Relaxed structures: amorphous Al0.7Si0.3O1N0.43 on 4H-SiC

The learned potential PET-MAD made the insulator by melting and quenching. DFT then relaxed each cell, the stacks only partly.

A periodic stack with two interfaces, and hydrogen caps where the channel is cut (Al35C120H24N25O57Si135), relaxed in r2SCAN:
396
Lattice="9.2284 5.328 0 -9.2284 5.328 0 0 0 46.2362" pbc="T T T"
Si 1.558 2.684 0.047
Si -1.49 8.009 0.036
Si 1.537 8.008 0.003
Si -1.559 2.648 0.056
Si 0.001 5.303 0.108
Si 6.162 5.343 0.072
Si -0.013 10.643 0.113
C 3.105 1.809 0.538
C 3.088 7.127 0.541
C 0.013 1.8 0.637
C -7.676 4.443 0.611
C -1.558 4.437 0.625
C -4.65 4.51 0.553
C 4.595 4.481 0.618
C -3.055 7.123 0.601
C 0.03 7.095 0.638
C -3.093 1.794 0.66
C 1.548 4.442 0.684
C 7.682 4.437 0.721
Si -3.082 1.779 2.528
Si 0.002 1.784 2.529
Si -7.678 4.437 2.501
Si -1.548 4.436 2.521
Si 1.545 4.436 2.545
Si 4.607 4.447 2.508
Si -4.628 4.461 2.465
Si -6.14 7.102 2.473
Si -3.076 7.105 2.496
Si 0.006 7.106 2.529
Si 3.081 7.108 2.487
Si -1.542 9.762 2.554
C -1.538 0.888 3.142
C 1.538 0.888 3.142
C -6.152 3.552 3.142
C -3.076 3.552 3.142
C 0 3.552 3.142
C 3.076 3.552 3.142
C 6.152 3.552 3.142
C -4.614 6.216 3.142
C -1.538 6.216 3.142
C 1.538 6.216 3.142
C 4.614 6.216 3.142
C 0 8.88 3.142
Si -1.538 0.888 5.036
Si 1.538 0.888 5.036
Si -6.152 3.552 5.036
Si -3.076 3.552 5.036
Si 0 3.552 5.036
Si 3.076 3.552 5.036
Si 6.152 3.552 5.036
Si -4.614 6.216 5.036
Si -1.538 6.216 5.036
Si 1.538 6.216 5.036
Si 4.614 6.216 5.036
Si 0 8.88 5.036
C -3.076 1.776 5.666
C 0 1.776 5.666
C 3.076 1.776 5.666
C -7.69 4.44 5.666
C -4.614 4.44 5.666
C -1.538 4.44 5.666
C 1.538 4.44 5.666
C 4.614 4.44 5.666
C 7.69 4.44 5.666
C -3.076 7.104 5.666
C 0 7.104 5.666
C 3.076 7.104 5.666
Si -3.076 1.776 7.554
Si 0 1.776 7.554
Si 3.076 1.776 7.554
Si -7.69 4.44 7.554
Si -4.614 4.44 7.554
Si -1.538 4.44 7.554
Si 1.538 4.44 7.554
Si 4.614 4.44 7.554
Si 7.69 4.44 7.554
Si -3.076 7.104 7.554
Si 0 7.104 7.554
Si 3.076 7.104 7.554
C 0 0 8.178
C -4.614 2.664 8.178
C -1.538 2.664 8.178
C 1.538 2.664 8.178
C 4.614 2.664 8.178
C -6.152 5.328 8.178
C -3.076 5.328 8.178
C 0 5.328 8.178
C 3.076 5.328 8.178
C 6.152 5.328 8.178
C -1.538 7.992 8.178
C 1.538 7.992 8.178
Si 0 0 10.071
Si -4.614 2.664 10.071
Si -1.538 2.664 10.071
Si 1.538 2.664 10.071
Si 4.614 2.664 10.071
Si -6.152 5.328 10.071
Si -3.076 5.328 10.071
Si 0 5.328 10.071
Si 3.076 5.328 10.071
Si 6.152 5.328 10.071
Si -1.538 7.992 10.071
Si 1.538 7.992 10.071
C -3.076 1.776 10.702
C 0 1.776 10.702
C 3.076 1.776 10.702
C -7.69 4.44 10.702
C -4.614 4.44 10.702
C -1.538 4.44 10.702
C 1.538 4.44 10.702
C 4.614 4.44 10.702
C 7.69 4.44 10.702
C -3.076 7.104 10.702
C 0 7.104 10.702
C 3.076 7.104 10.702
H -3.076 1.776 11.772
H 0 1.776 11.772
H 3.076 1.776 11.772
H -7.69 4.44 11.772
H -4.614 4.44 11.772
H -1.538 4.44 11.772
H 1.538 4.44 11.772
H 4.614 4.44 11.772
H 7.69 4.44 11.772
H -3.076 7.104 11.772
H 0 7.104 11.772
H 3.076 7.104 11.772
H -3.076 1.776 15.632
H 0 1.776 15.632
H 3.076 1.776 15.632
H -7.69 4.44 15.632
H -4.614 4.44 15.632
H -1.538 4.44 15.632
H 1.538 4.44 15.632
H 4.614 4.44 15.632
H 7.69 4.44 15.632
H -3.076 7.104 15.632
H 0 7.104 15.632
H 3.076 7.104 15.632
C -3.076 1.776 16.702
C 0 1.776 16.702
C 3.076 1.776 16.702
C -7.69 4.44 16.702
C -4.614 4.44 16.702
C -1.538 4.44 16.702
C 1.538 4.44 16.702
C 4.614 4.44 16.702
C 7.69 4.44 16.702
C -3.076 7.104 16.702
C 0 7.104 16.702
C 3.076 7.104 16.702
Si 0 0 17.333
Si -4.614 2.664 17.333
Si -1.538 2.664 17.333
Si 1.538 2.664 17.333
Si 4.614 2.664 17.333
Si -6.152 5.328 17.333
Si -3.076 5.328 17.333
Si 0 5.328 17.333
Si 3.076 5.328 17.333
Si 6.152 5.328 17.333
Si -1.538 7.992 17.333
Si 1.538 7.992 17.333
C 0 0 19.227
C -4.614 2.664 19.227
C -1.538 2.664 19.227
C 1.538 2.664 19.227
C 4.614 2.664 19.227
C -6.152 5.328 19.227
C -3.076 5.328 19.227
C 0 5.328 19.227
C 3.076 5.328 19.227
C 6.152 5.328 19.227
C -1.538 7.992 19.227
C 1.538 7.992 19.227
Si -3.076 1.776 19.85
Si 0 1.776 19.85
Si 3.076 1.776 19.85
Si -7.69 4.44 19.85
Si -4.614 4.44 19.85
Si -1.538 4.44 19.85
Si 1.538 4.44 19.85
Si 4.614 4.44 19.85
Si 7.69 4.44 19.85
Si -3.076 7.104 19.85
Si 0 7.104 19.85
Si 3.076 7.104 19.85
C -3.076 1.776 21.738
C 0 1.776 21.738
C 3.076 1.776 21.738
C -7.69 4.44 21.738
C -4.614 4.44 21.738
C -1.538 4.44 21.738
C 1.538 4.44 21.738
C 4.614 4.44 21.738
C 7.69 4.44 21.738
C -3.076 7.104 21.738
C 0 7.104 21.738
C 3.076 7.104 21.738
Si -1.538 0.888 22.368
Si 1.538 0.888 22.368
Si -6.152 3.552 22.368
Si -3.076 3.552 22.368
Si 0 3.552 22.368
Si 3.076 3.552 22.368
Si 6.152 3.552 22.368
Si -4.614 6.216 22.368
Si -1.538 6.216 22.368
Si 1.538 6.216 22.368
Si 4.614 6.216 22.368
Si 0 8.88 22.368
C -1.538 0.888 24.262
C 1.538 0.888 24.262
C -6.152 3.552 24.262
C -3.076 3.552 24.262
C 0 3.552 24.262
C 3.076 3.552 24.262
C 6.152 3.552 24.262
C -4.614 6.216 24.262
C -1.538 6.216 24.262
C 1.538 6.216 24.262
C 4.614 6.216 24.262
C 0 8.88 24.262
Si -3.073 1.78 24.885
Si 0.002 1.774 24.885
Si -4.616 4.438 24.889
Si -1.544 4.432 24.884
Si 1.539 4.434 24.869
Si 4.607 4.441 24.885
Si -6.163 7.095 24.907
Si -3.082 7.099 24.893
Si 0.005 7.108 24.887
Si 3.079 7.099 24.893
Si -1.538 9.762 24.911
Si 1.543 9.763 24.92
C -3.071 1.773 26.77
C -0.002 1.763 26.768
C 3.044 1.761 26.806
C -4.617 4.419 26.762
C -1.548 4.409 26.785
C 1.522 4.424 26.768
C 4.582 4.436 26.769
C -3.095 7.086 26.762
C 0.012 7.098 26.769
C 3.08 7.079 26.793
C -1.544 9.749 26.816
C 1.55 9.746 26.824
Si -0.025 5.323 27.297
Si -1.523 2.617 27.406
Si 1.502 2.657 27.409
Si 4.608 2.665 27.394
Si -3.093 5.309 27.419
Si 3.043 5.309 27.385
Si 6.122 5.304 27.387
Si -1.552 7.957 27.403
Si 4.615 7.985 27.381
Si 0.012 10.634 27.428
Si -6.125 5.302 27.482
Si 1.546 7.976 27.466
O 0.101 0.14 29.024
O 4.478 2.741 28.99
O -0.035 5.225 28.997
O 5.963 5.454 28.976
O -1.526 7.729 28.987
O -1.499 2.371 29.116
N -3.049 5.192 29.148
O 2.689 5.36 29.116
O 1.707 7.879 29.076
N -4.586 2.719 29.178
N -5.845 5.381 29.193
N 1.433 2.805 29.253
Al 6.142 6.985 29.742
Si -4.48 4.471 29.804
Si 1.318 4.532 29.777
Al -1.688 6.239 29.81
Al -5.997 7.161 29.764
Al 0.055 1.546 30.014
Al 3.033 7.224 29.994
O 3.195 2.16 31.396
O -4.378 4.197 31.382
N 1.072 4.998 31.351
O 6.513 6.533 31.352
O -1.32 6.391 31.462
N -0.076 0.88 31.777
N 3.315 7.046 31.771
O -1.91 9.254 31.845
Si 7.6 5.512 31.929
Si -0.289 5.502 32.285
Al -4.895 3.034 32.598
Al 2.257 5.823 32.57
Al 3.386 2.765 32.914
O -1.137 4.422 33.07
Al -2.655 8.789 33.346
Al 0.86 0.972 33.416
O 2.607 4.282 33.418
O 0.593 6.364 33.47
O -3.227 2.481 33.711
O 6.85 5.336 33.727
O 4.895 3.155 33.78
O 2.499 1.555 33.91
O -5.498 3.788 34.002
Al -1.609 3.256 34.17
O -0.394 1.999 34.264
O -1.762 7.813 34.539
Si 5.718 6.407 34.556
N 0.424 10.279 34.703
N 4.142 6.067 34.845
Al 3.314 4.462 35.017
Al -0.023 7.185 34.997
Al 8.194 5.881 35.065
O -4.186 6.017 35.35
Al -4.867 4.334 35.477
Al -5.876 6.73 35.476
N 1.438 7.949 35.848
N -1.819 3.753 35.935
Al -2.783 7.023 35.854
Si 1.355 9.633 35.934
N 6.716 6.381 35.962
O -6.42 5.14 36.087
O 2.13 5.274 36.109
Al 2.963 6.899 36.095
O 2.97 2.99 36.151
N -1.063 6.478 36.577
Si -2.771 2.547 36.746
N -4.397 3.115 36.735
Si -1.156 4.821 37.04
O -3.734 7.889 37.034
Al 2.035 4.023 37.326
O 0.732 9.985 37.475
O 0.275 4.229 37.664
O 3.231 6.788 37.883
Al -0.509 7.62 38.095
N -2.539 2.074 38.416
O -2.167 4.777 38.354
Al 4.574 7.975 38.509
Si -3.423 8.518 38.476
N -1.761 8.892 38.527
O 5.261 4.8 38.668
O -6.806 6.345 38.737
Si -7.614 4.961 38.849
Al 7.011 5.461 38.772
O 2.613 8.93 38.966
N 2.423 4.04 39.209
N 0.723 6.681 39.16
Si 2.285 7.288 39.175
Si -2.17 3.497 39.425
Al 0.596 4.746 39.45
O -4.367 7.773 39.663
Al 2.889 2.249 39.874
Al 3.911 5.026 39.883
O -3.841 3.571 40.003
O 0.655 10.258 40.092
N -0.702 3.671 40.216
N 3.683 6.895 40.212
O 7.395 5.713 40.438
Si 4.533 8.003 41.301
O 4.838 4.482 41.37
Al 8.911 5.265 41.483
Al -4.451 7.926 41.571
N 3.056 2.021 41.681
Al 6.145 5.677 41.686
Al -0.423 3.324 41.982
O -5.741 3.613 42.066
N -3.462 2.03 42.232
O 1.077 4.24 42.442
N 0.01 1.515 42.508
O -3.023 7.476 42.479
O -1.845 4.319 42.627
O -0.353 6.76 42.602
O 0.649 9.244 42.581
O 7.358 4.786 42.656
Al 1.942 1.581 43.126
Al -1.929 6.091 43.185
Al -6.851 4.005 43.346
Si 0.014 8.016 43.52
Al -3.03 3.336 43.623
Al -1.267 0.841 43.831
Al -2.823 8.881 43.797
Si 1.426 4.482 43.968
N -6.542 5.526 44.295
O -2.943 5.276 44.538
O 1.46 8.022 44.498
O -1.699 2.471 44.621
O -4.477 2.91 44.592
O 1.591 2.889 44.569
O 4.908 2.955 44.579
O 2.755 5.234 44.553
N -1.367 8.007 44.552
O 0.12 5.146 44.705
O 6.342 5.282 44.677
O 9.109 5.314 44.767
Si -6.223 5.402 45.997
Si -4.592 2.736 46.194
Si 4.668 2.731 46.165
Si 3.052 5.336 46.21
Si -3.083 5.359 46.187
